Relaxed structures from a DFT study of CH4 adsorbed on bare C54-TiSi2(001)

They can include metastable forms and reference structures, such as a clean host or a free molecule. Learned potentials proposed many of the starting structures, and made any amorphous part.

A slab (1 C, 4 H, 64 Si and 32 Ti atoms), relaxed in r2SCAN+rVV10 with the first 48 atoms held:
101
Lattice="12.5473 0 0 -1.763 12.492 0 0 0 23" pbc="T T F"
Si 4.962 0.254 5
Ti 2.242 0.781 5
Si 12.07 1.307 5
Si 9.447 1.816 5
Ti 6.727 2.342 5
Si 4.008 2.869 5
Si 1.384 3.377 5
Ti 11.212 3.904 5
Si 8.493 4.43 5
Si 5.869 4.939 5
Ti 3.15 5.465 5
Si 0.43 5.992 5
Si 10.354 6.5 5
Ti 7.635 7.027 5
Si 4.915 7.553 5
Si 2.292 8.062 5
Ti -0.428 8.588 5
Si 9.4 9.115 5
Si 6.776 9.623 5
Ti 4.057 10.15 5
Si 1.337 10.676 5
Si -1.286 11.184 5
Ti 8.542 11.711 5
Si 5.822 12.238 5
Ti 0 0 7.127
Si 9.828 0.527 7.127
Si 7.204 1.035 7.127
Ti 4.485 1.562 7.127
Si 1.765 2.088 7.127
Si 11.689 2.596 7.127
Ti 8.97 3.123 7.127
Si 6.25 3.65 7.127
Si 3.627 4.158 7.127
Ti 0.907 4.684 7.127
Si 10.735 5.211 7.127
Si 8.112 5.719 7.127
Ti 5.392 6.246 7.127
Si 2.673 6.773 7.127
Si 0.049 7.281 7.127
Ti 9.877 7.808 7.127
Si 7.157 8.334 7.127
Si 4.534 8.842 7.127
Ti 1.815 9.369 7.127
Si -0.905 9.896 7.127
Si 9.019 10.404 7.127
Ti 6.299 10.931 7.127
Si 3.58 11.457 7.127
Si 0.956 11.965 7.127
Ti 6.275 0.001 9.247
Ti 2.697 3.122 9.246
Ti -0.88 6.246 9.245
Ti 8.087 9.368 9.247
Si 3.535 0.58 9.292
Si 0.905 1.083 9.275
Ti 10.757 1.562 9.348
Si 8.064 2.053 9.261
Si 5.43 2.543 9.289
Si -0.032 3.692 9.316
Si 9.884 4.191 9.26
Ti 7.181 4.684 9.349
Si 4.484 5.18 9.26
Si 1.852 5.667 9.292
Si 8.934 6.824 9.29
Si 6.299 7.318 9.261
Ti 3.603 7.808 9.349
Si 0.906 8.301 9.264
Si 10.822 8.79 9.288
Si 5.353 9.948 9.291
Si 2.723 10.441 9.262
Ti 0.026 10.93 9.339
Si 9.882 11.421 9.259
Si 7.244 11.912 9.291
Si 11.264 0.023 11.384
Ti 8.597 0.731 11.387
Si 10.231 3.084 11.385
Si 7.716 3.162 11.395
Ti 5.042 3.866 11.384
Ti 9.337 5.512 11.39
Si 6.657 6.214 11.393
Si 4.143 6.29 11.394
Ti 1.443 6.98 11.391
Ti 5.759 8.64 11.39
Si 3.07 9.331 11.393
Si 0.556 9.419 11.395
Ti 10.415 10.099 11.39
Ti 2.178 11.758 11.395
Si -0.518 12.42 11.377
Si 5.848 1.181 11.467
Si 3.157 1.94 11.455
Ti 0.387 2.388 11.465
Si 2.297 4.321 11.454
Si -0.477 5.086 11.466
Si 11.241 7.443 11.458
Si 8.506 8.184 11.467
Si 7.675 10.542 11.472
Si 4.916 11.314 11.47
H 0.514 1.516 13.633
H 0.098 3.309 13.662
C 0.278 2.397 14.245
H 11.927 2.175 14.816
H 1.128 2.582 14.896

A slab (1 C, 4 H, 64 Si and 32 Ti atoms), relaxed in r2SCAN+rVV10 with the first 48 atoms held:
101
Lattice="12.5473 0 0 -1.763 12.492 0 0 0 23" pbc="T T F"
Si 4.962 0.254 5
Ti 2.242 0.781 5
Si 12.07 1.307 5
Si 9.447 1.816 5
Ti 6.727 2.342 5
Si 4.008 2.869 5
Si 1.384 3.377 5
Ti 11.212 3.904 5
Si 8.493 4.43 5
Si 5.869 4.939 5
Ti 3.15 5.465 5
Si 0.43 5.992 5
Si 10.354 6.5 5
Ti 7.635 7.027 5
Si 4.915 7.553 5
Si 2.292 8.062 5
Ti -0.428 8.588 5
Si 9.4 9.115 5
Si 6.776 9.623 5
Ti 4.057 10.15 5
Si 1.337 10.676 5
Si -1.286 11.184 5
Ti 8.542 11.711 5
Si 5.822 12.238 5
Ti 0 0 7.127
Si 9.828 0.527 7.127
Si 7.204 1.035 7.127
Ti 4.485 1.562 7.127
Si 1.765 2.088 7.127
Si 11.689 2.596 7.127
Ti 8.97 3.123 7.127
Si 6.25 3.65 7.127
Si 3.627 4.158 7.127
Ti 0.907 4.684 7.127
Si 10.735 5.211 7.127
Si 8.112 5.719 7.127
Ti 5.392 6.246 7.127
Si 2.673 6.773 7.127
Si 0.049 7.281 7.127
Ti 9.877 7.808 7.127
Si 7.157 8.334 7.127
Si 4.534 8.842 7.127
Ti 1.815 9.369 7.127
Si -0.905 9.896 7.127
Si 9.019 10.404 7.127
Ti 6.299 10.931 7.127
Si 3.58 11.457 7.127
Si 0.956 11.965 7.127
Ti 6.276 0 9.247
Ti 2.699 3.123 9.242
Ti -0.879 6.244 9.248
Ti 8.087 9.368 9.246
Si 3.536 0.577 9.29
Si 0.904 1.081 9.28
Si 8.064 2.055 9.26
Si 5.43 2.543 9.288
Si -0.032 3.692 9.315
Si 9.882 4.197 9.255
Ti 7.18 4.685 9.348
Si 4.483 5.181 9.26
Si 1.852 5.668 9.291
Si 8.934 6.825 9.29
Si 6.299 7.318 9.26
Ti 3.604 7.808 9.347
Si 0.906 8.3 9.264
Si 10.823 8.788 9.29
Si 5.353 9.948 9.29
Si 2.724 10.44 9.262
Ti 0.025 10.932 9.344
Si 9.884 11.417 9.258
Si 7.244 11.911 9.289
Ti 10.756 1.562 9.352
Si 11.269 0.014 11.38
Ti 8.598 0.731 11.382
Si 3.164 1.936 11.443
Si 10.213 3.092 11.372
Si 7.701 3.158 11.396
Ti 5.039 3.866 11.385
Si 2.3 4.328 11.442
Ti 9.336 5.516 11.39
Si 6.658 6.213 11.392
Si 4.144 6.293 11.393
Ti 1.446 6.981 11.393
Ti 5.756 8.638 11.389
Si 3.068 9.327 11.393
Si 0.554 9.417 11.393
Ti 10.416 10.095 11.391
Ti 2.18 11.757 11.395
Si -0.516 12.431 11.395
Si 5.85 1.177 11.47
Ti 0.39 2.395 11.458
Si -0.475 5.073 11.478
Si 11.248 7.431 11.465
Si 8.502 8.188 11.47
Si 7.668 10.543 11.471
Si 4.919 11.312 11.469
H 11.893 2.134 13.588
H 1.135 2.573 13.662
C 0.221 2.329 14.222
H 0.415 1.434 14.808
H -0.013 3.181 14.856

A slab (1 C, 4 H, 64 Si and 32 Ti atoms), relaxed in r2SCAN+rVV10 with the first 48 atoms held:
101
Lattice="12.5473 0 0 -1.763 12.492 0 0 0 23" pbc="T T F"
Si 4.962 0.254 5
Ti 2.242 0.781 5
Si 12.07 1.307 5
Si 9.447 1.816 5
Ti 6.727 2.342 5
Si 4.008 2.869 5
Si 1.384 3.377 5
Ti 11.212 3.904 5
Si 8.493 4.43 5
Si 5.869 4.939 5
Ti 3.15 5.465 5
Si 0.43 5.992 5
Si 10.354 6.5 5
Ti 7.635 7.027 5
Si 4.915 7.553 5
Si 2.292 8.062 5
Ti -0.428 8.588 5
Si 9.4 9.115 5
Si 6.776 9.623 5
Ti 4.057 10.15 5
Si 1.337 10.676 5
Si -1.286 11.184 5
Ti 8.542 11.711 5
Si 5.822 12.238 5
Ti 0 0 7.127
Si 9.828 0.527 7.127
Si 7.204 1.035 7.127
Ti 4.485 1.562 7.127
Si 1.765 2.088 7.127
Si 11.689 2.596 7.127
Ti 8.97 3.123 7.127
Si 6.25 3.65 7.127
Si 3.627 4.158 7.127
Ti 0.907 4.684 7.127
Si 10.735 5.211 7.127
Si 8.112 5.719 7.127
Ti 5.392 6.246 7.127
Si 2.673 6.773 7.127
Si 0.049 7.281 7.127
Ti 9.877 7.808 7.127
Si 7.157 8.334 7.127
Si 4.534 8.842 7.127
Ti 1.815 9.369 7.127
Si -0.905 9.896 7.127
Si 9.019 10.404 7.127
Ti 6.299 10.931 7.127
Si 3.58 11.457 7.127
Si 0.956 11.965 7.127
Ti 6.272 -0.001 9.247
Ti 2.697 3.123 9.247
Ti -0.88 6.245 9.246
Ti 8.09 9.369 9.245
Si 3.538 0.579 9.291
Si 0.908 1.071 9.262
Ti 10.759 1.561 9.34
Si 8.068 2.052 9.258
Si 5.429 2.543 9.291
Si -0.043 3.703 9.292
Si 9.874 4.206 9.275
Ti 7.179 4.685 9.348
Si 4.486 5.176 9.261
Si 1.853 5.666 9.288
Si 8.938 6.815 9.316
Si 6.306 7.313 9.259
Ti 3.604 7.807 9.349
Si 0.906 8.303 9.26
Si 10.822 8.79 9.292
Si 5.356 9.948 9.29
Si 2.721 10.441 9.261
Ti 0.026 10.931 9.349
Si 9.876 11.424 9.264
Si 7.245 11.913 9.288
Si 11.288 0.049 11.395
Ti 8.601 0.73 11.39
Ti 0.363 2.389 11.395
Si 7.686 3.145 11.383
Si 10.214 3.053 11.378
Ti 5.019 3.854 11.388
Si 6.654 6.208 11.385
Si 4.139 6.285 11.395
Ti 1.464 6.988 11.384
Ti 5.759 8.635 11.389
Si 3.079 9.336 11.393
Si 0.564 9.413 11.393
Ti 10.413 10.102 11.392
Ti 2.181 11.762 11.39
Si -0.507 12.453 11.393
Si 5.859 1.172 11.472
Si 3.101 1.945 11.47
Si 2.269 4.305 11.467
Si -0.422 5.064 11.456
Ti 9.356 5.511 11.465
Si 11.267 7.443 11.454
Si 8.491 8.209 11.466
Si 7.663 10.566 11.458
Si 4.929 11.307 11.467
H 9.439 4.632 13.631
H 9.096 6.441 13.661
C 9.229 5.521 14.244
H 8.314 5.333 14.801
H 10.076 5.669 14.908

A slab (1 C, 4 H, 64 Si and 32 Ti atoms), relaxed in rev-vdW-DF2 with the first 48 atoms held:
101
Lattice="12.6175 0 0 -1.7729 12.5619 0 0 0 23.1288" pbc="T T F"
Si 4.99 0.255 5.028
Ti 2.255 0.785 5.028
Si 12.138 1.314 5.028
Si 9.5 1.826 5.028
Ti 6.765 2.355 5.028
Si 4.03 2.885 5.028
Si 1.392 3.396 5.028
Ti 11.275 3.926 5.028
Si 8.541 4.455 5.028
Si 5.902 4.967 5.028
Ti 3.168 5.496 5.028
Si 0.432 6.026 5.028
Si 10.412 6.536 5.028
Ti 7.678 7.066 5.028
Si 4.942 7.595 5.028
Si 2.305 8.107 5.028
Ti -0.43 8.636 5.028
Si 9.453 9.166 5.028
Si 6.814 9.677 5.028
Ti 4.08 10.207 5.028
Si 1.344 10.736 5.028
Si -1.293 11.247 5.028
Ti 8.59 11.777 5.028
Si 5.855 12.306 5.028
Ti 0 0 7.167
Si 9.883 0.53 7.167
Si 7.244 1.041 7.167
Ti 4.51 1.571 7.167
Si 1.775 2.1 7.167
Si 11.755 2.611 7.167
Ti 9.02 3.141 7.167
Si 6.285 3.67 7.167
Si 3.647 4.181 7.167
Ti 0.912 4.71 7.167
Si 10.795 5.24 7.167
Si 8.157 5.751 7.167
Ti 5.422 6.281 7.167
Si 2.688 6.811 7.167
Si 0.049 7.322 7.167
Ti 9.932 7.852 7.167
Si 7.197 8.381 7.167
Si 4.559 8.892 7.167
Ti 1.825 9.421 7.167
Si -0.91 9.951 7.167
Si 9.069 10.462 7.167
Ti 6.334 10.992 7.167
Si 3.6 11.521 7.167
Si 0.961 12.032 7.167
Ti 6.311 0 9.299
Si 3.562 0.578 9.341
Si 0.906 1.081 9.329
Si 8.113 2.071 9.313
Si 5.454 2.56 9.337
Ti 2.713 3.139 9.299
Si 9.934 4.208 9.312
Si 4.513 5.215 9.312
Si 1.854 5.704 9.34
Ti -0.886 6.282 9.296
Si 8.99 6.86 9.339
Si 6.331 7.352 9.313
Si 0.914 8.354 9.316
Si 10.876 8.843 9.338
Ti 8.132 9.421 9.299
Si 5.39 10 9.34
Si 2.735 10.492 9.315
Si 9.941 11.491 9.311
Si 7.278 11.982 9.339
Ti 10.817 1.571 9.392
Si -0.026 3.71 9.365
Ti 7.221 4.71 9.394
Ti 3.624 7.852 9.393
Ti 0.026 10.991 9.383
Si 11.323 0.043 11.449
Ti 8.638 0.743 11.441
Ti 5.058 3.891 11.437
Ti 9.398 5.537 11.443
Ti 1.443 7.028 11.445
Ti 5.798 8.679 11.444
Ti 10.464 10.163 11.445
Ti 2.202 11.816 11.449
Si -0.507 12.472 11.445
Si 5.87 1.198 11.529
Si 3.186 1.934 11.516
Ti 0.396 2.395 11.514
Si 10.295 3.084 11.45
Si 7.751 3.199 11.46
Si 2.285 4.362 11.51
Si -0.466 5.108 11.53
Si 6.701 6.228 11.459
Si 4.157 6.343 11.46
Si 11.29 7.493 11.523
Si 8.569 8.221 11.529
Si 3.094 9.361 11.459
Si 0.55 9.493 11.46
Si 7.696 10.613 11.532
Si 4.965 11.367 11.532
H 0.504 1.513 13.694
H 0.137 3.331 13.721
C 0.289 2.408 14.311
H 11.993 2.21 14.883
H 1.148 2.571 14.971

A slab (1 C, 4 H, 64 Si and 32 Ti atoms), relaxed in vdW-DF2 with the first 48 atoms held:
101
Lattice="12.8861 0 0 -1.8106 12.8293 0 0 0 23.621" pbc="T T F"
Si 5.096 0.261 5.135
Ti 2.303 0.802 5.135
Si 12.396 1.342 5.135
Si 9.702 1.865 5.135
Ti 6.909 2.405 5.135
Si 4.116 2.946 5.135
Si 1.421 3.468 5.135
Ti 11.515 4.009 5.135
Si 8.722 4.55 5.135
Si 6.028 5.072 5.135
Ti 3.235 5.613 5.135
Si 0.442 6.154 5.135
Si 10.634 6.676 5.135
Ti 7.841 7.217 5.135
Si 5.048 7.757 5.135
Si 2.354 8.28 5.135
Ti -0.44 8.82 5.135
Si 9.654 9.361 5.135
Si 6.959 9.883 5.135
Ti 4.166 10.424 5.135
Si 1.373 10.964 5.135
Si -1.321 11.486 5.135
Ti 8.773 12.027 5.135
Si 5.979 12.568 5.135
Ti 0 0 7.319
Si 10.093 0.541 7.319
Si 7.399 1.063 7.319
Ti 4.606 1.604 7.319
Si 1.813 2.144 7.319
Si 12.005 2.666 7.319
Ti 9.212 3.207 7.319
Si 6.419 3.749 7.319
Si 3.725 4.27 7.319
Ti 0.931 4.811 7.319
Si 11.025 5.352 7.319
Si 8.331 5.873 7.319
Ti 5.538 6.415 7.319
Si 2.745 6.956 7.319
Si 0.05 7.478 7.319
Ti 10.144 8.019 7.319
Si 7.35 8.559 7.319
Si 4.656 9.081 7.319
Ti 1.864 9.622 7.319
Si -0.929 10.163 7.319
Si 9.262 10.685 7.319
Ti 6.469 11.226 7.319
Si 3.677 11.766 7.319
Si 0.982 12.288 7.319
Si 4.676 5.306 9.433
Si 10.221 11.721 9.438
Si 3.594 0.611 9.512
Si 0.958 1.027 9.529
Ti 11.062 1.597 9.52
Si 8.304 2.191 9.547
Si 5.601 2.572 9.474
Si 0.129 3.714 9.485
Si 10.022 4.326 9.458
Si 1.772 5.91 9.501
Si 9.127 7.025 9.518
Si 6.495 7.439 9.526
Ti 3.716 8.008 9.521
Si 0.956 8.603 9.545
Si 11.142 8.989 9.475
Si 5.653 10.131 9.477
Si 2.686 10.739 9.459
Si 7.314 12.323 9.501
Ti 2.783 3.228 9.574
Ti 7.347 4.82 9.589
Ti 11.984 6.372 9.586
Ti 8.318 9.644 9.572
Ti 0.009 11.23 9.583
Ti 4.638 12.79 9.586
Si 11.384 3.731 11.347
Si 4.016 10.12 11.379
Si 3.518 6.026 11.467
Si 9.074 12.45 11.466
Ti 8.586 0.765 11.633
Ti 5.149 3.945 11.562
Ti 9.615 5.674 11.627
Ti 1.232 7.181 11.636
Ti 6.234 8.89 11.632
Ti 10.691 10.356 11.566
Ti 2.268 12.089 11.622
Si 5.874 1.478 11.704
Ti 0.68 2.449 11.657
Si 8.164 3.375 11.725
Si 6.197 6.312 11.744
Si 11.402 7.887 11.7
Si 0.844 9.789 11.723
Si -1.065 12.69 11.716
Si 3.393 1.76 11.761
Si 8.927 8.174 11.769
Si 2.669 3.908 12.481
Si -0.784 5.773 12.538
Si 8.219 10.329 12.496
Si 4.761 12.183 12.525
H 11.681 1.809 14.117
H 0.467 2.413 14.399
C 12.406 2.126 14.867
H 12.014 2.986 15.408
H 12.597 1.301 15.553

A slab (1 C, 4 H, 64 Si and 32 Ti atoms), relaxed in optB88-vdW with the first 48 atoms held:
101
Lattice="12.6778 0 0 -1.7814 12.6219 0 0 0 23.2392" pbc="T T F"
Si 5.014 0.257 5.052
Ti 2.265 0.789 5.052
Si 12.195 1.321 5.052
Si 9.545 1.835 5.052
Ti 6.797 2.366 5.052
Si 4.05 2.899 5.052
Si 1.398 3.412 5.052
Ti 11.329 3.945 5.052
Si 8.581 4.476 5.052
Si 5.93 4.99 5.052
Ti 3.183 5.522 5.052
Si 0.434 6.054 5.052
Si 10.462 6.568 5.052
Ti 7.714 7.1 5.052
Si 4.966 7.632 5.052
Si 2.316 8.146 5.052
Ti -0.433 8.677 5.052
Si 9.498 9.21 5.052
Si 6.847 9.723 5.052
Ti 4.099 10.256 5.052
Si 1.351 10.787 5.052
Si -1.299 11.3 5.052
Ti 8.631 11.833 5.052
Si 5.883 12.365 5.052
Ti 0 0 7.201
Si 9.93 0.532 7.201
Si 7.279 1.046 7.201
Ti 4.532 1.578 7.201
Si 1.783 2.11 7.201
Si 11.811 2.623 7.201
Ti 9.063 3.156 7.201
Si 6.315 3.688 7.201
Si 3.665 4.201 7.201
Ti 0.916 4.733 7.201
Si 10.847 5.265 7.201
Si 8.196 5.779 7.201
Ti 5.448 6.311 7.201
Si 2.701 6.843 7.201
Si 0.049 7.357 7.201
Ti 9.98 7.889 7.201
Si 7.231 8.421 7.201
Si 4.581 8.934 7.201
Ti 1.834 9.466 7.201
Si -0.914 9.999 7.201
Si 9.113 10.512 7.201
Ti 6.364 11.045 7.201
Si 3.617 11.576 7.201
Si 0.966 12.089 7.201
Ti 6.341 0.004 9.336
Ti 2.724 3.151 9.332
Ti -0.887 6.314 9.333
Ti 8.17 9.462 9.336
Si 9.996 11.547 9.349
Si 3.574 0.594 9.376
Si 0.905 1.093 9.37
Ti 10.869 1.579 9.435
Si 8.156 2.077 9.357
Si 5.484 2.565 9.368
Si -0.023 3.735 9.412
Si 9.977 4.226 9.35
Si 4.541 5.242 9.351
Si 1.864 5.721 9.386
Si 9.031 6.9 9.369
Si 6.356 7.393 9.356
Ti 3.641 7.888 9.438
Si 0.926 8.388 9.359
Si 10.931 8.875 9.369
Si 5.417 10.056 9.385
Si 2.741 10.543 9.352
Ti 0.026 11.043 9.443
Si 7.308 12.033 9.385
Ti 7.256 4.733 9.451
Ti 8.671 0.729 11.476
Ti 0.404 2.421 11.548
Si 10.373 3.133 11.499
Si 7.834 3.191 11.516
Ti 5.113 3.909 11.46
Ti 9.416 5.564 11.465
Si 4.158 6.34 11.51
Si 6.693 6.285 11.515
Ti 1.449 7.041 11.481
Ti 5.83 8.74 11.478
Si 3.138 9.448 11.509
Si 0.601 9.509 11.517
Ti 10.544 10.208 11.465
Ti 2.177 11.875 11.47
Si -0.566 12.556 11.496
Si 9.554 12.62 11.497
Si 5.862 1.215 11.579
Si 3.219 1.956 11.575
Si 2.345 4.324 11.592
Si -0.519 5.203 11.622
Si 11.322 7.542 11.57
Si 8.639 8.243 11.577
Si 7.796 10.578 11.637
Si 4.926 11.501 11.633
H 0.303 1.534 13.751
H 0.267 3.377 13.815
C 0.227 2.436 14.385
H 11.954 2.392 14.921
H 1.073 2.425 15.076

The free adsorbate (1 C and 4 H atoms), relaxed in optB88-vdW:
5
pbc="F F F"
C 0 0 0
H 1.075 0.178 -0.077
H -0.387 -0.312 -0.973
H -0.5 0.919 0.313
H -0.187 -0.785 0.736

A slab (64 Si and 32 Ti atoms), relaxed in vdW-DF2 with the first 48 atoms held:
96
Lattice="12.8861 0 0 -1.8106 12.8293 0 0 0 23.621" pbc="T T F"
Si 5.096 0.261 5.135
Ti 2.303 0.802 5.135
Si 12.396 1.342 5.135
Si 9.702 1.865 5.135
Ti 6.909 2.405 5.135
Si 4.116 2.946 5.135
Si 1.421 3.468 5.135
Ti 11.515 4.009 5.135
Si 8.722 4.55 5.135
Si 6.028 5.072 5.135
Ti 3.235 5.613 5.135
Si 0.442 6.154 5.135
Si 10.634 6.676 5.135
Ti 7.841 7.217 5.135
Si 5.048 7.757 5.135
Si 2.354 8.28 5.135
Ti -0.44 8.82 5.135
Si 9.654 9.361 5.135
Si 6.959 9.883 5.135
Ti 4.166 10.424 5.135
Si 1.373 10.964 5.135
Si -1.321 11.486 5.135
Ti 8.773 12.027 5.135
Si 5.979 12.568 5.135
Ti 0 0 7.319
Si 10.093 0.541 7.319
Si 7.399 1.063 7.319
Ti 4.606 1.604 7.319
Si 1.813 2.144 7.319
Si 12.005 2.666 7.319
Ti 9.212 3.207 7.319
Si 6.419 3.749 7.319
Si 3.725 4.27 7.319
Ti 0.931 4.811 7.319
Si 11.025 5.352 7.319
Si 8.331 5.873 7.319
Ti 5.538 6.415 7.319
Si 2.745 6.956 7.319
Si 0.05 7.478 7.319
Ti 10.144 8.019 7.319
Si 7.35 8.559 7.319
Si 4.656 9.081 7.319
Ti 1.864 9.622 7.319
Si -0.929 10.163 7.319
Si 9.262 10.685 7.319
Ti 6.469 11.226 7.319
Si 3.677 11.766 7.319
Si 0.982 12.288 7.319
Si 4.678 5.304 9.435
Si 10.216 11.719 9.436
Si 3.59 0.608 9.517
Si 0.961 1.023 9.525
Ti 11.067 1.592 9.521
Si 8.307 2.191 9.546
Si 5.602 2.571 9.473
Si 0.118 3.715 9.478
Si 10.031 4.321 9.462
Si 1.775 5.907 9.501
Si 9.128 7.023 9.518
Si 6.498 7.438 9.526
Ti 3.718 8.007 9.521
Si 0.959 8.605 9.545
Si 11.142 8.986 9.474
Si 5.655 10.13 9.478
Si 2.684 10.738 9.461
Si 7.314 12.321 9.501
Ti 2.781 3.23 9.574
Ti 7.35 4.82 9.588
Ti -0.9 6.374 9.584
Ti 8.32 9.645 9.574
Ti 0.003 11.234 9.588
Ti 4.638 12.79 9.583
Si 11.369 3.703 11.375
Si 4.017 10.116 11.377
Si 3.516 6.017 11.47
Si 9.059 12.435 11.471
Ti 8.588 0.769 11.632
Ti 0.7 2.47 11.632
Ti 5.157 3.943 11.562
Ti 9.621 5.669 11.626
Ti 1.236 7.187 11.634
Ti 6.236 8.889 11.633
Ti 10.693 10.355 11.563
Ti 2.275 12.087 11.624
Si 5.875 1.472 11.7
Si 8.16 3.378 11.722
Si 6.194 6.313 11.743
Si 11.407 7.883 11.701
Si 0.821 9.795 11.72
Si -1.151 12.722 11.74
Si 3.4 1.758 11.769
Si 8.933 8.169 11.769
Si 2.684 3.9 12.508
Si -0.773 5.764 12.525
Si 8.223 10.316 12.506
Si 4.768 12.179 12.521
